Relaxed structures: I-42m Cu2ZnGeS4(001) on C2/c BiVO4(010)

1 cell of Cu2ZnGeS4(001) on 1 of BiVO4(010), with [100] along [001]; the film is strained by −2.8% and −2.9% in the plane and +3.6% along its normal. The learned potential PET-MAD placed the film on the substrate, for up to three pairs of terminations. DFT then relaxed up to 6 Å on each side of the interface, with the rest of the substrate held and the rest of the film rigid, and the same atoms of each slab alone.

The interface (8 Bi, 10 Cu, 5 Ge, 32 O, 20 S, 8 V and 5 Zn atoms), relaxed in r2SCAN+rVV10:
88
Lattice="5.1104 0 0 0.0016 5.1177 0 0 0 64" pbc="T T F"
O 2.017 1.145 7.387
O 0.517 3.979 7.392
V 1.276 0.001 8.329
Bi 3.841 2.563 8.363
O 5.075 0.831 9.235
O 2.606 4.291 9.216
O 2.585 1.801 10.175
O 5.09 3.321 10.168
V 1.279 2.558 11.07
Bi 3.837 5.117 11.072
O 0.594 1.327 12.016
O 1.96 3.794 12.01
O 3.12 1.288 13.118
O 4.547 3.829 13.118
Bi 1.278 0 14.035
V 3.834 2.559 14.04
O 0 1.835 14.956
O 2.557 3.282 14.956
O 2.556 0.724 15.995
O 0.001 4.394 15.995
V 3.833 0 16.911
Bi 1.278 2.559 16.916
O 4.546 1.271 17.833
O 3.121 3.847 17.833
O 1.991 1.271 18.9
O 0.566 3.847 18.9
V 1.278 0 19.822
Bi 3.834 2.559 19.817
O 0.001 0.724 20.738
O 2.556 4.394 20.738
O 2.555 1.835 21.777
O 0.001 3.282 21.777
Bi 3.833 0 22.698
V 1.278 2.559 22.693
O 0.565 1.288 23.615
O 1.992 3.83 23.615
O 3.142 1.316 24.726
O 4.523 3.8 24.726
Bi 1.278 0.002 25.619
V 3.832 2.559 25.665
O 0.022 1.803 26.571
O 2.534 3.32 26.571
O 2.511 0.815 27.512
O 0.045 4.311 27.522
V 3.83 0.007 28.378
Bi 1.275 2.562 28.387
O 4.554 1.203 29.33
O 3.102 3.936 29.332
Cu 3.824 2.567 30.7
S 2.343 1.232 31.607
S 0.197 3.902 31.608
Zn 3.824 0.008 32.911
Ge 1.27 2.567 33.01
S 5.108 1.317 34.368
S 2.541 3.817 34.369
Cu 1.269 0.009 35.699
Cu 3.826 2.568 35.724
S 2.585 1.254 37.072
S 5.066 3.881 37.073
Ge 3.819 0.003 38.456
Zn 1.265 2.561 38.454
S 5.064 1.246 39.841
S 2.576 3.878 39.84
Cu 1.269 0.008 41.196
Cu 3.825 2.569 41.195
S 2.51 1.322 42.552
S 0.03 3.813 42.552
Zn 3.819 0.003 43.934
Ge 1.264 2.562 43.936
S 0.02 1.319 45.319
S 2.51 3.805 45.321
Cu 1.269 0.01 46.674
Cu 3.825 2.567 46.675
S 2.585 1.254 48.032
S 5.066 3.881 48.032
Ge 3.819 0.003 49.415
Zn 1.265 2.561 49.413
S 5.064 1.246 50.8
S 2.576 3.878 50.799
Cu 3.826 2.57 52.143
Cu 1.273 0.011 52.177
S 2.536 1.326 53.504
S 0.011 3.806 53.504
Zn 3.825 0.004 54.936
Ge 1.271 2.563 54.886
S 0.23 1.165 56.3
S 2.319 3.958 56.298
Cu 3.822 2.552 56.613

The strained slab of I-42m Cu2ZnGeS4(001) alone (10 Cu, 5 Ge, 20 S and 5 Zn atoms), relaxed in r2SCAN+rVV10:
40
Lattice="5.1104 0 0 0.0016 5.1177 0 0 0 38.4" pbc="T T F"
Cu 3.817 2.572 6.522
S 2.303 1.171 6.827
S 0.224 3.969 6.826
Zn 3.817 0.01 8.2
Ge 1.262 2.569 8.257
S 5.109 1.325 9.632
S 2.526 3.812 9.632
Cu 1.262 0.009 10.972
Cu 3.818 2.568 10.993
S 2.574 1.257 12.337
S 5.056 3.884 12.337
Ge 3.808 0.006 13.721
Zn 1.254 2.564 13.719
S 5.053 1.249 15.106
S 2.565 3.881 15.104
Cu 1.258 0.011 16.46
Cu 3.814 2.571 16.459
S 2.499 1.325 17.817
S 0.02 3.816 17.816
Zn 3.808 0.005 19.198
Ge 1.254 2.565 19.2
S 0.009 1.322 20.584
S 2.499 3.808 20.585
Cu 1.258 0.013 21.939
Cu 3.814 2.57 21.939
S 2.574 1.257 23.296
S 5.056 3.884 23.296
Ge 3.808 0.006 24.68
Zn 1.254 2.564 24.677
S 5.053 1.249 26.064
S 2.565 3.881 26.063
Cu 1.262 0.014 27.441
Cu 3.815 2.573 27.407
S 2.525 1.329 28.768
S 5.111 3.809 28.768
Ge 1.26 2.566 30.15
Zn 3.815 0.007 30.2
S 0.22 1.168 31.564
S 2.308 3.961 31.563
Cu 3.811 2.555 31.877

The interface (8 Bi, 10 Cu, 5 Ge, 32 O, 20 S, 8 V and 5 Zn atoms), relaxed in r2SCAN+rVV10:
88
Lattice="5.1104 0 0 0.0016 5.1177 0 0 0 64" pbc="T T F"
O 2.406 1.825 7.306
O 0.123 3.327 7.335
V 1.275 2.559 8.262
Bi 3.843 5.098 8.293
O 0.452 1.229 9.148
O 2.111 3.873 9.159
O 3.075 1.259 10.104
O 4.592 3.86 10.105
Bi 1.28 0.001 11.008
V 3.83 2.558 11.004
O 5.068 1.871 11.944
O 2.597 3.245 11.949
O 2.556 0.724 13.036
O 0.001 4.394 13.036
V 3.833 0 13.952
Bi 1.278 2.559 13.957
O 4.546 1.271 14.873
O 3.121 3.847 14.873
O 1.991 1.271 15.941
O 0.566 3.847 15.941
V 1.278 0 16.863
Bi 3.834 2.559 16.858
O 0.001 0.724 17.779
O 2.556 4.394 17.779
O 2.555 1.835 18.818
O 0.001 3.282 18.818
Bi 3.833 0 19.739
V 1.278 2.559 19.734
O 0.565 1.288 20.656
O 1.992 3.83 20.656
O 3.12 1.288 21.724
O 4.547 3.829 21.724
Bi 1.278 0 22.64
V 3.834 2.559 22.645
O 0 1.835 23.561
O 2.557 3.282 23.561
O 2.588 0.693 24.655
O 5.081 4.422 24.657
Bi 1.28 2.558 25.546
V 3.835 5.117 25.592
O 4.582 1.306 26.497
O 3.087 3.811 26.495
O 2.08 1.314 27.458
O 0.482 3.797 27.464
V 1.277 0.001 28.339
Bi 3.836 2.554 28.297
O 0.062 0.725 29.272
O 2.489 4.405 29.28
Cu 3.827 0.015 30.678
S 2.426 1.392 31.688
S 0.122 3.759 31.69
Ge 1.273 0.017 33.014
Zn 3.828 2.576 33.077
S 0.033 1.244 34.444
S 2.514 3.909 34.445
Cu 3.829 0.017 35.788
Cu 1.274 2.576 35.771
S 2.589 1.332 37.143
S 5.071 3.822 37.143
Zn 1.268 0.024 38.525
Ge 3.824 2.583 38.527
S 5.069 1.34 39.912
S 2.581 3.825 39.911
Cu 3.828 0.017 41.265
Cu 1.275 2.577 41.266
S 2.515 1.263 42.623
S 0.035 3.89 42.623
Ge 1.268 0.024 44.007
Zn 3.824 2.583 44.004
S 0.025 1.266 45.39
S 2.514 3.899 45.391
Cu 3.829 0.019 46.746
Cu 1.274 2.576 46.745
S 2.589 1.332 48.102
S 5.071 3.822 48.102
Zn 1.268 0.024 49.484
Ge 3.824 2.583 49.486
S 5.069 1.34 50.871
S 2.581 3.825 50.87
Cu 3.829 0.015 52.213
Cu 1.279 2.574 52.248
S 2.541 1.259 53.574
S 0.016 3.897 53.574
Ge 1.275 0.022 54.956
Zn 3.831 2.581 55.007
S 0.235 1.421 56.37
S 2.323 3.746 56.369
Cu 3.825 0.034 56.684
